Relaxed crystal structures

YInTe3 (Ama2), relaxed in r2SCAN+rVV10:
{"group": "Ama2", "cell": {"a": 4.418, "b": 23.582, "c": 7.241}, "sites": [["Y", "4b", 0.25, 0.1684, 0], ["In", "4b", 0.25, 0.3759, 0.0702], ["Te", "4b", 0.25, 0.0679, 0.7297], ["Te", "4b", 0.25, 0.2709, 0.2661], ["Te", "4b", 0.25, 0.3966, 0.6966]]}

BiIn3Te2 (P3m1), relaxed in r2SCAN+rVV10:
{"group": "P3m1", "cell": {"a": 4.491, "c": 12.555}, "sites": [["Te", "1b", "1/3", "2/3", 0.1], ["In", "1a", 0, 0, 0.2033], ["In", "1a", 0, 0, 0.4257], ["Bi", "1b", "1/3", "2/3", 0.5179], ["In", "1b", "1/3", "2/3", 0.7446], ["Te", "1c", "2/3", "1/3", 0.8445]]}

InAsTe3 (P21/c), relaxed in r2SCAN+rVV10:
{"group": "P2_1/c", "cell": {"a": 7.937, "b": 12.24, "c": 7.124, "beta": 94.57}, "sites": [["In", "4e", 0.1519, 0.3609, 0.7185], ["As", "4e", 0.37, -0.0168, 0.7565], ["Te", "4e", 0.2365, -0.0537, 0.4129], ["Te", "4e", 0.3419, 0.1857, 0.9011], ["Te", "4e", 0.1766, 0.8559, 0.944]]}
